Relaxed point defects in DyYGaAlO6 (P-1)

Each is one defect in a periodic cell, named by the atoms that it adds and removes. Nearby atoms may have rearranged, and its site needn't be the most stable one. Unless it was free, the lattice is the bulk crystal's, which may come from another functional.

F in place of one O atom (Al8Dy8FGa8O47Y8, charge +1), loosely relaxed in r2SCAN:
80
Lattice="-10.4242 0.0031 0.0166 -5.218 -5.4327 -7.449 5.2213 -5.4358 7.4489" pbc="T T T"
Ga -5.218 -5.423 -7.436
Y -13.05 -5.151 -5.613
Y -7.911 -5.105 -5.586
O -10.887 -5.591 -5.54
O -5.723 -5.597 -5.521
O -8.887 -6.5 -4.066
O -3.699 -6.471 -4.094
F -4.234 -3.853 -4.129
O -9.414 -3.833 -4.086
Ga -2.614 -8.146 -3.728
Al -5.292 -5.55 -3.688
Al -10.428 -5.426 -3.712
Ga -7.812 -2.719 -3.722
O -12.004 -4.353 -3.374
O -6.247 -7.07 -3.313
O -11.452 -7.012 -3.334
O -6.724 -4.377 -3.345
Dy -10.511 -8.473 -1.853
Y -2.53 -5.764 -1.864
O -9.955 -5.265 -1.892
O -4.712 -5.256 -1.929
O -3.121 -2.571 -1.875
Dy -5.289 -8.51 -1.839
O -8.328 -8.009 -1.801
O -3.104 -7.994 -1.828
Y -7.779 -5.776 -1.838
Dy -10.468 -3.032 -1.834
Dy -5.323 -3.029 -1.811
O -8.29 -2.567 -1.817
O -6.8 -9.758 -0.355
O -1.583 -9.738 -0.37
O -6.283 -7.092 -0.351
O -6.803 -4.314 -0.364
O -1.59 -4.301 -0.391
O -1.078 -1.648 -0.371
O -1.059 -7.09 -0.337
O -6.294 -1.641 -0.339
Al -7.822 -8.156 0.02
Al -2.611 -8.152 -0.006
Ga -10.426 -5.409 0.008
Ga -5.213 -5.44 0
Al -7.822 -2.71 0.016
Al -2.608 -2.72 -0.016
Ga -5.198 -0.008 -0.004
O -9.345 -9.22 0.426
O -4.141 -9.218 0.357
O -3.62 -6.552 0.371
O -8.835 -6.547 0.387
O -9.351 -3.774 0.366
O -4.148 -3.777 0.35
O -8.85 -1.128 0.385
O -3.618 -1.13 0.365
O -2.125 -8.307 1.822
Dy 0.034 -7.767 1.801
O -2.119 -2.866 1.824
O -7.319 -2.845 1.837
Dy 0.066 -2.409 1.845
O -7.32 -8.33 1.856
Dy -5.108 -7.815 1.859
O -5.694 -5.594 1.913
O -0.492 -5.572 1.895
Y -7.874 -5.083 1.868
Y -2.684 -5.091 1.86
Dy -5.126 -2.393 1.871
O 1.544 -6.541 3.315
O 1.025 -3.846 3.338
O -3.656 -6.493 3.37
O -4.196 -3.839 3.356
Ga -7.701 -8.066 3.735
Al -5.197 -5.422 3.739
Al 0.012 -5.444 3.725
Ga -2.612 -2.735 3.74
O -0.982 -7.056 4.083
O -6.177 -7.005 4.136
O -6.743 -4.363 4.104
O -1.527 -4.381 4.095
O 0.509 -5.294 5.543
Y -2.531 -5.764 5.585
Y 2.696 -5.753 5.606
O -4.705 -5.259 5.571

F in place of one O atom (Al8Dy8FGa8O47Y8, charge -1), loosely relaxed in r2SCAN:
80
Lattice="-10.4242 0.0031 0.0166 -5.218 -5.4327 -7.449 5.2213 -5.4358 7.4489" pbc="T T T"
Ga -5.216 -5.42 -7.432
O -10.869 -5.602 -5.553
Y -7.947 -5.095 -5.571
Y -13.021 -5.04 -5.559
O -5.79 -5.638 -5.542
O -8.914 -6.547 -4.09
O -3.71 -6.384 -4.068
O -9.43 -3.827 -4.097
F -4.929 -3.843 -3.982
Ga -2.623 -8.1 -3.734
Al -10.394 -5.463 -3.699
Al -5.387 -5.541 -3.687
Ga -7.807 -2.758 -3.69
O -11.436 -7.049 -3.353
O -6.253 -7.099 -3.335
O -7 -4.524 -3.344
O -11.855 -4.447 -3.299
Dy -10.533 -8.485 -1.862
Dy -5.247 -8.5 -1.868
Y -2.551 -5.723 -1.88
O -9.904 -5.303 -1.861
O -4.748 -5.236 -1.921
Dy -10.56 -3.065 -1.904
O -8.355 -8.021 -1.804
O -3.069 -7.958 -1.827
Y -7.77 -5.795 -1.778
Dy -5.261 -3.005 -1.8
O -8.358 -2.552 -1.804
O -3.114 -2.564 -1.777
O -6.773 -9.769 -0.493
O -6.259 -7.032 -0.486
O -1.569 -9.739 -0.402
O -1.582 -4.308 -0.378
O -1.06 -1.656 -0.382
O -6.298 -1.639 -0.354
O -1.024 -7.091 -0.342
O -6.799 -4.277 -0.349
Al -7.746 -8.176 -0.03
Al -2.56 -8.149 -0.006
Ga -10.414 -5.412 0.018
Ga -5.213 -5.429 -0.016
Al -7.84 -2.688 0.006
Al -2.602 -2.702 0.005
O -4.108 -9.207 0.332
O -8.784 -6.556 0.429
O -3.584 -6.535 0.352
O -9.339 -3.784 0.396
O -4.137 -3.785 0.37
O -8.846 -1.099 0.408
O -3.63 -1.126 0.387
O -9.305 -9.219 0.456
O -6.963 -8.359 1.58
O -2.094 -8.304 1.835
O -2.107 -2.873 1.821
O -7.338 -2.82 1.84
Dy 0.073 -2.374 1.827
Dy -4.979 -7.781 1.855
Dy 0.138 -7.732 1.86
O -5.671 -5.566 1.888
O -0.508 -5.55 1.896
Y -2.686 -5.085 1.863
Y -7.853 -5.049 1.886
Dy -5.136 -2.387 1.864
O -3.639 -6.476 3.393
O 1.535 -6.292 3.357
O -4.194 -3.842 3.351
O 0.974 -3.721 3.382
Ga -7.826 -8.177 3.517
Al -5.205 -5.432 3.726
Al -0.004 -5.384 3.723
Ga -2.618 -2.733 3.74
O -6.217 -7.019 4.071
O -1.005 -7.039 4.124
O -6.745 -4.354 4.07
O -1.545 -4.378 4.076
Y 2.701 -5.818 5.525
O 0.525 -5.283 5.544
Y -2.545 -5.781 5.562
O -4.722 -5.261 5.558
Ga 0.013 -5.426 7.435

F in place of one O atom (Al8Dy8FGa8O47Y8, atomic moments summing to 0.8 μB), loosely relaxed in r2SCAN:
80
Lattice="-10.4242 0.0031 0.0166 -5.218 -5.4327 -7.449 5.2213 -5.4358 7.4489" pbc="T T T"
Ga -5.217 -5.419 -7.43
Y -13.035 -5.064 -5.568
Y -7.932 -5.098 -5.579
O -10.879 -5.591 -5.549
O -5.778 -5.639 -5.541
O -8.901 -6.524 -4.08
O -3.706 -6.424 -4.086
F -4.672 -3.878 -4.06
O -9.42 -3.829 -4.098
Ga -2.619 -8.12 -3.737
Al -5.351 -5.545 -3.697
Al -10.407 -5.446 -3.705
Ga -7.816 -2.736 -3.706
O -6.253 -7.087 -3.326
O -11.445 -7.029 -3.344
O -11.904 -4.402 -3.324
O -6.877 -4.449 -3.334
Dy -10.525 -8.476 -1.863
Dy -5.268 -8.503 -1.86
Y -2.547 -5.742 -1.877
O -9.922 -5.284 -1.879
O -4.741 -5.255 -1.926
Dy -10.507 -3.047 -1.868
O -8.346 -8.022 -1.804
O -3.086 -7.974 -1.832
Y -7.772 -5.791 -1.809
Dy -5.299 -3.026 -1.826
O -3.119 -2.56 -1.828
O -8.326 -2.548 -1.812
O -6.786 -9.759 -0.419
O -1.574 -9.733 -0.39
O -6.271 -7.057 -0.429
O -6.806 -4.291 -0.362
O -1.587 -4.303 -0.391
O -1.067 -1.653 -0.382
O -6.292 -1.64 -0.356
O -1.044 -7.086 -0.341
Al -7.784 -8.158 -0.007
Al -2.588 -8.149 -0.013
Ga -10.419 -5.404 0.007
Ga -5.217 -5.429 -0.012
Al -7.831 -2.691 0.009
Al -2.608 -2.708 -0.013
O -4.125 -9.21 0.339
O -8.817 -6.545 0.401
O -3.606 -6.542 0.358
O -9.347 -3.771 0.374
O -4.143 -3.781 0.355
O -8.841 -1.101 0.407
O -3.623 -1.123 0.376
O -9.322 -9.216 0.457
O -7.13 -8.295 1.709
O -2.114 -8.299 1.824
Dy -5.045 -7.794 1.849
Dy 0.069 -7.74 1.816
O -2.121 -2.873 1.817
O -7.328 -2.828 1.835
Dy 0.062 -2.395 1.833
O -5.678 -5.575 1.898
O -0.502 -5.552 1.89
Y -7.861 -5.062 1.87
Y -2.687 -5.085 1.856
Dy -5.132 -2.388 1.861
O 1.541 -6.415 3.324
O -4.196 -3.837 3.349
O -3.65 -6.483 3.374
O 1.001 -3.783 3.356
Ga -7.732 -8.108 3.642
Al -5.199 -5.422 3.732
Al 0.008 -5.413 3.719
Ga -2.614 -2.735 3.738
O -6.195 -7.005 4.111
O -0.994 -7.048 4.089
O -6.746 -4.359 4.086
O -1.536 -4.382 4.086
O 0.515 -5.286 5.538
Y -2.54 -5.768 5.575
Y 2.698 -5.782 5.572
O -4.713 -5.253 5.567
Ga 0.018 -5.436 7.435
